Relaxed surfaces of Cu2HgGeS4 (Pmn21)

Miller indices refer to the conventional cell with roughly a = 7.7 Å, b = 6.5 Å, c = 6.3 Å. A slab's termination, or an adsorbate's site, needn't be the most stable one. Unless it was free, the lattice is the bulk crystal's, which may come from another functional.

A (213) slab (24 Cu, 12 Ge, 12 Hg and 48 S atoms), relaxed in r2SCAN+rVV10 with the first 46 atoms held:
96
Lattice="11.8635 0 0 -2.1811 14.9466 0 0 0 25.1498" pbc="T T F"
S -0.101 3.891 10.621
S 6.012 6.596 10.612
Cu 10.834 1.799 10.712
Ge 10.273 5.572 10.748
Cu 9.738 9.268 10.716
S 5.403 10.708 10.686
Hg 9.232 12.927 10.66
S 0.691 0.284 10.807
S -0.819 11.127 10.83
S -0.597 7.572 10.948
Cu 4.332 2.621 10.995
Ge 3.823 6.32 11.005
Cu 3.236 10.089 10.999
Hg 2.623 13.903 10.997
S 2.92 8.087 12.065
S 3.731 4.452 12.242
Hg 7.844 3.125 12.431
S 8.194 9.035 12.392
S 2.444 11.74 12.382
S 4.015 0.906 12.457
Cu 7.265 6.944 12.483
Ge 6.704 10.717 12.519
Cu 6.169 14.412 12.487
S 9.657 1.325 12.601
S 8.986 5.428 12.578
S 7.698 12.716 12.718
Cu 1.848 0.287 12.77
Hg 1.235 4.101 12.767
Cu 0.763 7.765 12.766
Ge 0.254 11.464 12.776
S -0.649 13.232 13.836
S 0.162 9.597 14.012
S 1.056 1.938 14.153
S 0.447 6.051 14.228
Hg 4.275 8.269 14.202
S 4.625 14.18 14.162
Ge 5.316 0.915 14.289
Cu 4.781 4.61 14.258
S 5.417 10.573 14.348
Cu 3.696 12.089 14.254
S 6.088 6.469 14.372
Ge 10.73 1.662 14.547
S 6.31 2.914 14.489
Cu 10.143 5.432 14.541
Hg 9.53 9.246 14.538
Cu 9.058 12.91 14.537
Ge 8.614 11.518 6.978
S -1.386 14.594 7.248
S -1.028 12.475 7.26
Cu 10.679 0.059 8.182
S 7.703 12.959 8.543
Cu 8.972 7.587 8.585
S 8.859 9.692 8.604
S 9.61 1.841 8.793
S 9.105 5.471 8.84
S 1.522 13.795 8.813
Ge 7.455 1.222 9.006
S 3.072 2.34 8.977
S 2.148 10.358 8.952
Cu 0.423 11.803 8.955
Ge 2.108 0.364 9.051
S 2.76 6.005 9.071
Hg 1.39 8.129 9.26
Cu 1.795 4.038 9.505
Hg 6.675 8.785 9.513
Cu 7.172 4.881 9.779
Cu 5.953 12.639 9.79
S 6.458 2.898 10.285
S 5.074 14.474 10.559
S 9.945 3.455 15.658
S 8.285 14.755 15.721
S 9.344 7.067 15.837
S 2.992 4.278 15.87
Cu 6.776 10.035 16.027
S 8.694 11.223 16.003
Hg 1.205 13.417 15.977
S 4.091 0.856 16.149
Ge 1.7 6.183 16.092
Cu 1.268 9.754 16.068
S 2.638 11.5 16.145
Cu 2.127 2.025 16.164
Cu 7.775 3.333 16.192
S 2.816 8.051 16.298
Ge 7.162 6.913 16.382
Hg 4.937 4.635 17.137
Cu -1.877 14.876 17.092
Hg 7.622 0.932 17.271
Cu -0.953 7.611 17.3
Ge -1.388 11.267 17.326
Hg -0.057 3.553 17.539
S 6.384 8.51 17.561
S 7.201 4.977 17.651
S 0.445 5.984 17.917
S -0.182 9.566 17.872
S -0.733 13.19 17.984
S 1.186 1.629 18.172

A (113) slab (24 Cu, 12 Ge, 12 Hg and 48 S atoms), relaxed in r2SCAN+rVV10 with the first 36 atoms held:
96
Lattice="10.0569 0 0 2.5729 16.1598 0 0 0 25.6156" pbc="T T F"
S 10.651 10.185 10.726
Cu 4.748 15.801 10.817
Hg 5.662 7.362 10.934
S 7.196 9.403 11.119
S 8.058 0.687 11.325
Ge 11.272 14.698 11.31
Cu 2.029 6.166 11.475
S 3.285 8.081 11.615
Cu 7.678 13.511 11.785
S 9.903 6.745 11.857
S 6.72 15.57 11.928
Ge 8.492 4.998 11.996
S 3.265 14.744 12.215
Hg 4.044 12.29 12.267
Cu 4.958 3.876 12.443
S 9.86 13.382 12.467
S 6.441 5.615 12.658
Cu 10.595 11.231 12.749
Hg 1.452 2.792 12.866
S 2.986 4.833 13.051
Ge 7.062 10.129 13.242
S 6.421 12.277 13.258
Cu 7.876 1.596 13.407
S 9.132 3.512 13.547
Cu 3.468 8.941 13.718
S 5.693 2.175 13.789
Ge 4.282 0.428 13.928
S 2.51 11 13.86
S 9.112 10.174 14.147
Hg 9.891 7.72 14.199
S 5.65 8.812 14.399
Cu 3.321 15.466 14.375
S 2.231 1.045 14.59
Cu 6.385 6.661 14.681
Hg 9.872 14.382 14.798
S 8.833 0.264 14.984
Hg 0.931 1.498 7.271
S 3.152 2.318 7.29
S 6.255 9.898 7.339
S 8.673 1.382 7.503
Ge 6.71 14.031 7.73
S 8.249 15.798 7.844
Ge 7.053 8.062 7.915
S 2.453 8.645 8.007
S 9.227 7.927 8.178
Cu 10.449 15.599 8.15
S 5.735 6.315 8.421
Cu 3.624 6.852 8.49
S 4.824 14.995 8.677
Hg 9.95 5.662 8.838
Cu 3.551 13.291 9.161
S 11.421 13.894 9.192
Ge 2.921 3.054 9.335
Cu 6.383 4.473 9.422
S 2.31 5.256 9.367
Cu 6.254 10.692 9.464
Hg 9.607 12.073 9.471
Cu 9.288 1.725 9.674
S 7.296 12.728 9.656
S 4.072 11.287 9.939
S 8.475 3.958 9.98
Ge 2.633 9.517 9.957
Hg 5.66 0.505 10.123
S 4.933 3.065 10.322
S 1.417 1.82 10.523
Cu 9.185 8.446 10.459
S 2.225 7.675 15.108
Ge 2.743 5.482 15.204
Cu 6.508 12.986 15.411
S 7.483 15.072 15.476
Cu 9.346 4.326 15.685
S 4.173 13.577 15.661
S 8.363 6.528 15.83
S 4.872 5.392 15.913
Ge 2.641 11.886 15.92
Hg 5.485 2.843 16.394
S 10.573 12.389 16.44
S 1.388 4.363 16.502
Cu 9.071 10.528 16.532
Cu 2.105 2.221 16.647
Hg 5.638 10.201 16.699
Cu 1.786 8.86 16.914
Ge 8.551 1.148 17.106
S 7.932 3.249 17.093
S 7.34 11.861 17.135
Hg 3.696 15.275 17.232
Cu 5.243 0.171 17.316
Cu 5.456 6.857 17.32
Ge 8.289 8.168 17.348
S 3.256 10.46 17.477
Cu 10.308 14.166 17.56
S 3.894 1.747 17.909
S 0.522 1.198 18.121
S 10.051 9.151 18.11
S 9.79 16.053 18.39
S 6.504 8.191 18.588

A (012) slab (16 Cu, 8 Ge, 8 Hg and 32 S atoms), relaxed in r2SCAN+rVV10 with the first 24 atoms held:
64
Lattice="7.6683 0 0 0 14.4553 0 0 0 25.2092" pbc="T T F"
Cu 1.913 1.001 10.764
Cu 5.755 1.001 10.764
S 0 2.259 10.797
S 3.834 2.113 11.263
S 2.07 8.521 11.595
S 5.599 8.521 11.595
Cu 1.921 6.235 11.728
Cu 5.747 6.235 11.728
Hg 3.834 12.425 12.195
Ge 0 12.58 12.183
S 1.765 13.931 12.474
S 5.904 13.931 12.474
S 3.834 5.479 12.735
S 0 5.935 12.91
Hg 0 3.38 13.073
Ge 3.834 3.274 13.187
Cu 1.913 9.598 13.597
Cu 5.755 9.598 13.597
S 0 10.857 13.63
S 3.834 10.71 14.096
S 2.07 2.663 14.428
S 5.599 2.663 14.428
Cu 1.921 0.377 14.561
Cu 5.747 0.377 14.561
S 3.834 2.53 6.819
Ge 3.834 0.299 7.028
S 0 3.347 7.222
S 0 7.903 7.766
Hg 0 0.978 7.86
S 3.834 8.008 8.371
Cu 1.851 7.021 8.477
Cu 5.818 7.021 8.477
S 2.118 14.413 8.725
S 5.55 14.413 8.725
Hg 3.834 3.509 8.988
Ge 0 3.993 9.288
Cu 1.962 12.36 9.417
Cu 5.706 12.36 9.417
S 1.858 5.192 9.731
S 5.81 5.192 9.731
S 3.834 11.282 9.859
Hg 0 8.939 9.994
S 0 11.613 10.141
Ge 3.834 9.041 10.323
Ge 0 6.592 15.068
Hg 3.834 6.059 15.212
S 1.823 7.898 15.186
S 5.845 7.898 15.186
S 3.834 14.08 15.529
S 0 0.11 15.677
Hg 0 12.01 15.915
Ge 3.834 11.892 16.06
Cu 1.964 3.847 16.494
Cu 5.705 3.847 16.494
Cu 1.689 9.585 16.468
Cu 5.979 9.585 16.468
S 0 5.016 16.59
S 3.834 4.794 17.263
S 2.085 11.46 17.401
S 5.583 11.46 17.401
Hg 3.834 1.232 17.512
Ge 0 0.881 17.821
S 1.709 2.279 18.175
S 5.959 2.279 18.175

A (103) slab (24 Cu, 12 Ge, 12 Hg and 48 S atoms), relaxed in r2SCAN+rVV10 with the first 44 atoms held:
96
Lattice="6.5068 0 0 0 23.8501 0 0 0 28.0945" pbc="T T F"
S 4.615 10.846 11.51
S 1.892 22.771 11.51
Ge 4.407 2.859 11.645
Ge 2.099 14.784 11.645
S 5.497 0.933 12
S 1.009 12.858 12
Cu 1.107 4.711 12.126
Cu 5.4 16.636 12.126
S 2.226 2.713 12.178
S 4.281 14.638 12.178
Hg 4.262 6.573 12.602
Hg 2.244 18.498 12.602
S 5.497 4.337 12.931
S 1.009 16.262 12.931
Cu 1.107 8.417 13.14
Cu 5.4 20.342 13.14
S 1.892 6.318 13.533
S 4.615 18.243 13.533
Ge 4.407 10.256 13.668
Ge 2.099 22.181 13.668
S 5.497 8.329 14.023
S 1.009 20.254 14.023
Cu 5.4 0.182 14.149
Cu 1.107 12.107 14.149
S 2.226 10.11 14.202
S 4.281 22.035 14.202
Hg 2.244 2.044 14.625
Hg 4.262 13.969 14.625
S 5.497 11.733 14.955
S 1.009 23.658 14.955
Cu 5.4 3.889 15.163
Cu 1.107 15.814 15.163
S 4.615 1.789 15.557
S 1.892 13.714 15.557
Ge 2.099 5.727 15.692
Ge 4.407 17.652 15.692
S 1.009 3.801 16.047
S 5.497 15.726 16.047
S 4.281 5.582 16.225
Cu 5.4 7.579 16.173
S 2.226 17.507 16.225
Cu 1.107 19.504 16.173
Hg 2.244 9.441 16.649
Hg 4.262 21.366 16.649
Ge 2.119 23.678 7.065
S 4.334 19.839 7.494
Cu 5.544 21.625 7.719
S 1.214 21.756 7.891
S 4.379 23.53 8.007
Cu 5.462 1.453 8.668
S 1.158 1.206 8.818
Hg 1.879 3.476 9.002
Ge 2.139 7.483 9.047
S 4.572 3.362 9.445
S 2.006 15.297 9.552
Ge 4.382 19.221 9.571
Cu 5.432 5.406 9.68
Cu 1.027 17.252 9.791
S 5.324 17.246 9.919
S 1.112 5.542 9.964
Cu 1.053 21.171 10.042
S 4.243 7.204 10.094
S 2.14 19.159 10.187
Hg 4.239 22.98 10.478
Cu 5.432 8.951 10.654
S 1.099 8.697 10.825
S 5.458 20.749 10.918
Hg 2.079 10.895 10.991
Cu 1.102 1.008 11.107
Cu 5.375 12.882 11.644
S 1.008 7.213 16.962
S 5.494 19.105 16.967
Cu 5.376 11.268 17.172
Cu 1.162 23.146 17.246
S 1.93 21.094 17.485
S 4.593 9.156 17.585
Ge 4.415 1.115 17.73
Ge 1.925 13.246 17.799
S 5.521 23.064 18.049
S 1.001 11.177 18.053
Cu 5.585 14.939 18.141
Cu 1.156 2.897 18.224
S 4.204 13.123 18.165
S 2.272 0.942 18.346
Hg 4.166 4.671 18.879
S 5.531 2.553 18.993
Cu 1.201 6.593 19.212
S 1.011 14.622 19.158
Hg 3.974 16.678 19.264
S 1.847 4.508 19.572
Ge 4.413 8.3 19.718
Cu 1 9.821 19.874
Hg 4.627 11.622 19.935
S 5.567 6.468 20.035
S 2.325 8.172 20.435
S 5.559 9.785 21.068

A (212) slab (20 Cu, 10 Ge, 10 Hg and 40 S atoms), relaxed in r2SCAN+rVV10 with the first 28 atoms held:
80
Lattice="9.9199 0 0 -3.9921 13.8932 0 0 0 26.3555" pbc="T T F"
Ge 4.939 8.07 10.971
S -0.372 8.339 11.327
S 0.803 11.876 11.445
S 7.995 4.997 11.627
S 6.358 1.175 11.701
Cu 8.436 0.615 12.442
Ge -0.021 4.137 12.441
Cu 1.473 7.559 12.437
Hg 2.979 10.933 12.451
S 4.588 4.168 12.885
S 5.763 7.672 13.017
S -2.594 11.525 13.026
S 3.035 0.793 13.198
Ge 4.939 1.975 13.249
Cu 6.433 5.485 13.212
Hg -1.981 9.043 13.157
Cu -0.516 12.433 13.217
S -0.372 2.244 13.605
S 0.803 5.781 13.724
S 4.003 12.795 13.905
S 2.366 8.973 13.98
Cu 1.473 1.464 14.715
Hg 2.979 4.838 14.729
Cu 4.444 8.413 14.72
Ge 5.907 11.936 14.719
S 0.596 11.967 15.164
S 5.763 1.577 15.295
S 7.326 5.43 15.304
S 1.979 3.16 6.902
S -3.599 13.396 7.046
Ge 3.472 2.411 8.14
S 8.642 2.394 8.223
S -0.421 5.71 8.276
Cu -1.968 12.87 8.364
S 2.973 13.076 8.441
Hg 0.987 7.554 8.451
S 1.413 9.915 8.467
Ge 8.943 0.188 8.574
Cu 0.593 3.724 8.618
S 3.605 0.369 9.051
Cu 5.348 5.609 9.178
Cu 3.208 11.021 9.193
S -1.98 10.859 9.269
S 4.784 3.592 9.44
S 6.359 7.477 9.357
Cu -1.518 6.63 10.03
Ge -0.056 10.264 10.147
Cu 1.571 13.61 10.129
Hg 7.398 2.965 10.207
S 4.655 10.306 10.673
S 5.708 13.723 10.718
S 1.433 3.701 10.766
S 2.991 6.991 10.803
Hg 1.908 1.154 10.942
Cu 6.543 11.578 10.873
Cu 3.447 4.788 10.974
S -0.942 8.541 15.446
Cu -0.468 6.261 15.546
Ge 0.926 9.825 15.517
Cu 2.455 13.25 15.628
Hg 8.041 2.964 15.659
S 5.448 10.078 15.918
S -3.065 13.49 15.989
S 4.04 6.712 16.095
S 2.363 2.855 16.227
Cu 4.531 2.832 16.68
Cu 7.24 9.064 16.824
Ge 5.84 5.754 17.042
Cu 9.17 0.494 17.086
Cu 2.27 7.306 17.265
Hg 3.517 11.125 17.325
S 0.793 5.702 17.488
S 1.696 9.403 17.588
S 3.282 13.46 17.728
S 9.033 2.552 17.907
Hg -1.563 11.133 18.03
Ge 1.255 3.386 18.251
S 5.446 4.044 18.269
Hg -1.208 6.552 18.338
S 6.562 7.513 18.349

A (102) slab (16 Cu, 8 Ge, 8 Hg and 32 S atoms), relaxed in r2SCAN+rVV10 with the first 26 atoms held:
64
Lattice="6.5068 0 0 0 16.5775 0 0 0 26.5341" pbc="T T F"
S 1.009 5.126 10.847
S 4.281 6.872 11.241
Cu 1.107 0.58 11.436
Cu 5.4 8.861 11.433
S 1.892 15.025 11.571
Hg 2.244 10.65 12.133
Ge 4.407 2.34 12.185
S 1.009 8.391 12.187
S 5.497 0.385 12.303
S 2.226 2.13 12.697
Cu 1.107 4.119 12.889
Cu 5.4 12.416 12.892
S 4.615 10.284 13.026
S 5.497 3.65 13.642
Hg 4.262 5.909 13.588
Ge 2.099 14.176 13.641
S 1.009 12.221 13.758
S 4.281 13.966 14.152
Cu 1.107 7.674 14.347
Cu 5.4 15.955 14.344
S 1.892 5.542 14.482
Hg 2.244 1.167 15.044
Ge 4.407 9.434 15.096
S 1.009 15.486 15.098
S 5.497 7.479 15.213
S 2.226 9.225 15.608
S 4.318 12.61 7.222
Ge 2.106 16.473 7.271
Cu 5.535 14.35 7.662
S 1.203 14.463 7.853
S 4.366 16.202 8.189
S 1.999 7.921 8.616
Cu 5.466 1.3 9.038
S 1.151 1.054 9.181
Cu 1.001 9.813 9.158
Ge 4.371 11.749 9.21
S 5.305 9.745 9.32
Hg 1.97 3.272 9.599
S 2.136 11.62 9.824
Cu 1.042 13.629 9.919
S 4.578 3.099 10.046
Cu 5.338 5.125 10.507
Ge 2.093 7.174 10.612
Hg 4.233 15.352 10.576
S 5.455 13.091 10.734
Cu 5.363 2.919 15.785
Cu 1.154 11.187 15.828
S 4.592 0.772 15.947
S 5.525 10.674 16.546
S 0.992 2.726 16.64
Ge 1.918 4.808 16.648
Hg 4.15 12.807 16.654
S 4.197 4.643 16.989
Cu 5.584 6.446 17.196
Cu 1.187 14.687 17.288
S 1.843 12.576 17.385
Ge 4.409 16.28 17.978
S 5.554 14.418 18.072
S 1.004 6.001 18.173
Cu 0.992 1.196 18.305
Hg 3.955 8.012 18.53
Hg 4.625 2.963 18.583
S 2.326 16.087 18.693
S 5.559 1.011 19.496

A (013) slab (24 Cu, 12 Ge, 12 Hg and 48 S atoms), relaxed in r2SCAN+rVV10 with the first 36 atoms held:
96
Lattice="7.6683 0 0 0 20.5098 0 0 0 25.9237" pbc="T T F"
S 1.765 5.504 10.868
S 5.904 5.504 10.868
Cu 1.921 12.3 11.063
Cu 5.747 12.3 11.063
S 2.07 14.583 11.247
S 5.599 14.583 11.247
Cu 1.913 1.056 11.382
Cu 5.755 1.056 11.382
S 0 2.298 11.588
S 3.834 2.089 12.029
Hg 0 9.287 12
S 3.834 11.412 11.956
Ge 3.834 9.167 12.099
S 0 11.84 12.192
Hg 3.834 18.366 12.38
Ge 0 18.522 12.389
S 1.765 19.82 12.864
S 5.904 19.82 12.864
Cu 1.921 6.107 13.059
Cu 5.747 6.107 13.059
S 2.07 8.39 13.243
S 5.599 8.39 13.243
Cu 1.913 15.373 13.378
Cu 5.755 15.373 13.378
S 0 16.615 13.584
Hg 0 3.094 13.997
S 3.834 5.22 13.952
S 3.834 16.406 14.026
Ge 3.834 2.974 14.096
S 0 5.647 14.188
Hg 3.834 12.173 14.376
Ge 0 12.329 14.386
S 1.765 13.627 14.861
S 5.904 13.627 14.861
Cu 1.921 20.424 15.056
Cu 5.747 20.424 15.056
S 2.776 6.805 7.187
S 4.892 6.805 7.187
S 0 14.849 7.391
Ge 3.834 1.122 7.503
Cu 1.968 4.857 7.798
Cu 5.701 4.857 7.798
S 3.834 3.493 7.869
Ge 0 10.075 7.913
Cu 1.716 13.602 7.948
Cu 5.952 13.602 7.948
S 3.834 14.474 7.979
S 0 3.835 8.19
Hg 0 1.079 8.549
Hg 3.834 10.537 8.81
S 1.638 11.576 8.875
S 6.031 11.576 8.875
S 2.225 0.426 9.155
S 5.443 0.426 9.155
Cu 1.92 7.161 9.234
Cu 5.748 7.161 9.234
S 0 8.406 9.576
Cu 2 18.786 9.615
Cu 5.668 18.786 9.615
Hg 0 15.298 9.807
S 3.834 17.581 9.89
Ge 3.834 15.281 10.033
S 3.834 8.249 10.064
S 0 17.985 10.206
Hg 3.834 3.964 10.333
Ge 0 4.234 10.421
S 2.063 2.194 15.235
S 5.605 2.194 15.235
Cu 1.971 9.086 15.434
Cu 5.697 9.086 15.434
S 0 10.342 15.578
S 3.834 19.485 15.89
S 3.834 10.274 15.997
Ge 3.834 17.216 16.144
Hg 0 17.272 16.089
S 0 19.95 16.118
Ge 0 6.113 16.435
Hg 3.834 5.908 16.662
S 1.76 7.389 16.905
S 5.908 7.389 16.905
Cu 1.834 14.237 17.173
Cu 5.834 14.237 17.173
S 2.081 16.551 17.313
S 5.588 16.551 17.313
Cu 1.938 3.135 17.401
Cu 5.731 3.135 17.401
Hg 0 11.81 17.465
S 0 4.288 17.701
S 3.834 13.395 17.883
Hg 3.834 0.309 18.022
Ge 3.834 11.207 18.148
S 3.834 3.969 18.184
Ge 0 0.077 18.265
S 0 13.865 18.514
S 1.734 1.329 18.86
S 5.935 1.329 18.86

A (112) slab (16 Cu, 8 Ge, 8 Hg and 32 S atoms), relaxed in r2SCAN+rVV10 with the first 25 atoms held:
64
Lattice="10.0569 0 0 -1.6371 11.75 0 0 0 24.4871" pbc="T T F"
S 2.211 4.977 10.199
Ge 2.852 2.856 10.537
S 0.594 10.057 10.703
Cu -0.888 8.307 10.777
S 8.357 3.817 11.003
Cu 9.315 1.763 11.201
S 7.196 9.351 11.22
S 4.902 3.049 11.422
Hg 5.662 7.308 11.373
Hg 5.681 0.637 11.877
S 1.44 1.747 11.895
S 3.285 8.129 11.926
Cu 2.029 6.216 12.103
S -0.154 6.85 12.384
Cu 0.538 11.422 12.527
Ge 8.492 5.15 12.808
S 8.058 0.788 12.856
Ge 7.062 10.416 13.194
Cu 4.958 4.117 13.434
S 6.441 5.868 13.36
S 2.51 11.378 13.661
S 2.986 5.162 13.877
Cu 3.468 9.323 13.858
Hg 1.452 3.118 14.03
S -0.945 10.609 14.079
S -0.063 3.309 7.093
S 6.22 9.199 7.401
Ge 6.852 7.128 7.523
S 6.391 2.628 7.835
Ge 8.47 2.14 7.963
S 2.738 8.211 8.187
Cu 0.691 7.7 8.352
S 3.01 1.873 8.521
Cu 5.084 1.093 8.726
S 8.807 7.125 8.884
Hg 1.412 0.088 9.118
Hg -0.134 4.882 9.105
Cu 3.556 6.317 9.061
S 5.693 5.93 9.222
S 8.995 0.455 9.286
Cu 6.182 10.148 9.377
Cu 6.376 3.834 9.815
S 4.111 11.025 9.75
Ge 2.669 9.325 10.111
S 9.136 3.962 14.596
S 5.633 9.328 14.583
Hg -0.612 8.055 14.725
Cu 8.173 1.879 14.88
S 5.839 2.492 14.964
Cu 6.306 7.206 15.256
S 2.002 8.236 15.254
Ge 4.237 0.917 15.521
Cu 0.596 0.469 15.619
Ge 2.634 6.187 15.909
S 2.317 1.812 16.08
Cu -0.567 5.52 16.223
Hg 5.36 4.386 16.288
Hg 5.777 11.139 16.339
S 8.121 7.163 16.566
Cu 2.659 9.764 16.55
S 8.958 1.125 16.853
S 4.678 6.563 16.852
S 1.353 5.123 17.245
S 3.359 11.603 17.332

A (213) slab (24 Cu, 12 Ge, 12 Hg and 48 S atoms), relaxed in r2SCAN+rVV10 with the first 46 atoms held:
96
Lattice="11.8635 0 0 -2.1811 14.9466 0 0 0 25.1008" pbc="T T F"
S -0.101 3.891 10.621
S 6.012 6.596 10.612
Cu 10.834 1.799 10.712
Ge 10.273 5.572 10.748
Cu 9.738 9.268 10.716
S 5.403 10.708 10.686
Hg 9.232 12.927 10.66
S 0.691 0.284 10.807
S -0.819 11.127 10.83
S -0.597 7.572 10.948
Cu 4.332 2.621 10.995
Ge 3.823 6.32 11.005
Cu 3.236 10.089 10.999
Hg 2.623 13.903 10.997
S 2.92 8.087 12.065
S 3.731 4.452 12.242
Hg 7.844 3.125 12.431
S 8.194 9.035 12.392
S 2.444 11.74 12.382
S 4.015 0.906 12.457
Cu 7.265 6.944 12.483
Ge 6.704 10.717 12.519
Cu 6.169 14.412 12.487
S 9.657 1.325 12.601
S 8.986 5.428 12.578
S 7.698 12.716 12.718
Cu 1.848 0.287 12.77
Hg 1.235 4.101 12.767
Cu 0.763 7.765 12.766
Ge 0.254 11.464 12.776
S -0.649 13.232 13.836
S 0.162 9.597 14.012
S 1.056 1.938 14.153
S 0.447 6.051 14.228
Hg 4.275 8.269 14.202
S 4.625 14.18 14.162
Ge 5.316 0.915 14.289
Cu 4.781 4.61 14.258
S 5.417 10.573 14.348
Cu 3.696 12.089 14.254
S 6.088 6.469 14.372
Ge 10.73 1.662 14.547
S 6.31 2.914 14.489
Cu 10.143 5.432 14.541
Hg 9.53 9.246 14.538
Cu 9.058 12.91 14.537
Ge 8.608 11.539 6.984
Hg 0.136 3.714 7.084
S -1.384 14.627 7.246
S -1.035 12.503 7.262
Cu 10.687 0.088 8.188
Cu 8.978 7.604 8.585
S 8.852 9.71 8.607
S 7.702 12.986 8.551
S 9.583 1.848 8.808
S 9.104 5.485 8.835
S 1.522 13.802 8.81
Ge 7.42 1.219 8.986
S 3.076 2.35 9.011
S 2.131 10.368 8.961
Cu 0.411 11.814 8.956
Ge 2.116 0.377 9.054
S 2.758 6.009 9.059
Hg 1.407 8.123 9.249
Cu 1.679 4.05 9.284
Hg 6.674 8.778 9.514
Cu 7.174 4.883 9.774
Cu 5.955 12.642 9.8
S 6.456 2.904 10.291
S 5.07 14.479 10.561
S 9.908 3.444 15.643
S 8.249 14.747 15.703
S 9.27 7.066 15.806
S 3.275 4.364 15.979
Ge 1.846 6.058 16.046
Cu 6.787 9.993 16.021
S 8.679 11.223 15.994
Hg 1.259 13.439 16.006
S 4.073 0.867 16.126
Cu 2.267 2.304 16.121
Cu 1.27 9.721 16.062
S 2.622 11.476 16.125
Cu 7.728 3.403 16.196
S 2.806 8.041 16.256
Ge 7.069 6.744 16.47
Cu -1.888 14.751 17.033
Cu -0.968 7.529 17.215
Hg 7.578 0.989 17.32
Ge -1.407 11.219 17.33
Hg 0.02 3.606 17.529
S 6.381 8.491 17.535
S 7.041 4.913 17.617
S -0.206 9.497 17.819
S 0.503 5.985 17.857
S 1.181 1.586 17.974
S -0.717 13.137 17.99

A (112) slab (32 Cu, 16 Ge, 16 Hg and 64 S atoms), relaxed in r2SCAN+rVV10 with the first 52 atoms held:
128
Lattice="11.8635 0 0 2.7755 19.9214 0 0 0 24.7687" pbc="T T F"
Ge 10.273 6.053 10.433
Ge 11.661 16.013 10.433
S 6.012 7.084 10.481
S 7.4 17.044 10.481
Ge 3.823 6.742 10.819
Ge 5.211 16.703 10.819
S 11.267 7.985 10.985
S 12.655 17.945 10.985
Cu 9.738 9.694 11.059
Cu 11.125 19.655 11.059
S 4.015 1.157 11.285
S 5.403 11.117 11.285
Cu 1.848 0.492 11.483
S 9.657 1.543 11.501
Cu 3.236 10.453 11.483
S 11.044 11.504 11.501
Hg 7.844 3.344 11.654
S 3.731 4.685 11.704
Hg 9.232 13.305 11.654
S 5.119 14.645 11.704
Hg 1.235 4.246 12.159
S 8.986 5.585 12.208
S 2.92 8.293 12.176
Hg 2.623 14.207 12.159
S 10.374 15.546 12.208
S 4.307 18.254 12.176
Cu 7.265 7.094 12.384
Cu 8.653 17.054 12.384
S 8.194 9.168 12.666
S 9.582 19.128 12.666
Cu 12.627 7.852 12.809
Cu 14.014 17.813 12.809
Ge 5.316 0.84 13.09
S 1.056 1.871 13.138
Ge 6.704 10.8 13.09
S 2.444 11.831 13.138
Ge 10.73 1.529 13.476
Ge 12.117 11.49 13.476
S 6.31 2.772 13.642
S 7.698 12.732 13.642
Cu 4.781 4.482 13.716
Cu 6.169 14.442 13.716
S 12.31 5.904 13.942
S 13.698 15.865 13.942
Cu 10.143 5.24 14.14
Cu 11.531 15.2 14.14
S 6.088 6.291 14.159
S 7.476 16.252 14.159
Hg 4.275 8.092 14.311
Hg 5.663 18.053 14.311
S 12.026 9.432 14.361
S 13.414 19.393 14.361
S 6.224 19.77 7.1
Ge 1.787 1.604 7.311
S 4.677 9.555 7.329
S 9.78 2.383 7.452
S 11.054 12.495 7.677
Cu 5.092 18.147 7.838
Ge 8.962 12.145 7.97
S 3.154 3.247 8.111
S 4.544 13.195 8.083
Ge 3.718 11.22 8.204
S 9.172 6.176 8.491
S 10.591 16.134 8.477
Ge 8.033 2.131 8.577
Cu 8.927 8.273 8.688
Cu 10.429 18.235 8.677
S 2.802 6.683 8.824
Cu 3.116 14.604 8.93
S 3.991 16.674 8.9
Cu 1.751 4.693 8.989
S 7.068 0.251 9.203
S 8.538 10.258 9.228
Cu 7.177 5.598 9.329
Cu 8.587 15.594 9.312
S 6.497 3.53 9.426
Hg 1.307 8.535 9.398
Hg 6.119 9.399 9.421
Hg 14.392 18.85 9.442
Hg 7.141 19.43 9.36
S 0.795 1.084 9.488
Cu 10.596 2.245 9.549
S 7.866 13.538 9.462
S 2.001 10.951 9.557
Cu 11.989 12.387 9.672
S 11.706 4.354 10.042
S 13.119 14.322 10.041
Cu 4.184 3.101 10.089
Cu 5.708 13.091 10.104
S 4.043 0.377 14.879
S 9.841 3.104 14.851
S 5.422 10.335 14.861
S 11.369 13.026 14.885
Hg 9.492 9.444 15.044
Hg 10.829 19.109 15.134
Cu 2.117 1.611 15.168
S 3.052 3.839 15.248
Cu 3.492 11.571 15.165
S 4.4 13.845 15.261
Cu 7.66 2.734 15.528
S 9.278 6.849 15.524
Cu 9.206 12.708 15.486
S 10.805 16.649 15.728
Ge 1.707 5.635 15.804
Ge 3.05 15.659 15.832
Cu 1.73 9.274 15.889
Cu 3.154 19.318 15.901
Ge 8.656 16.429 16.142
Ge 7.159 6.52 16.184
S 2.866 7.408 16.359
S 4.244 17.422 16.353
Cu 6.959 9.828 16.459
Cu 8.293 19.669 16.485
Hg 11.595 2.693 16.603
Hg 4.994 4.065 16.569
Hg 6.364 14.055 16.555
S 7.326 0.906 16.736
Cu 10.696 5.994 16.83
S 8.759 10.945 16.819
S 7.245 4.439 17.128
S 2.699 10.78 17.135
S 8.627 14.344 17.089
S 1.267 0.967 17.154
Hg 13.629 12.912 17.198
S 6.319 7.97 17.503
S 13.595 15.252 17.527
S 7.668 17.809 17.467
S 12.413 5.034 17.613
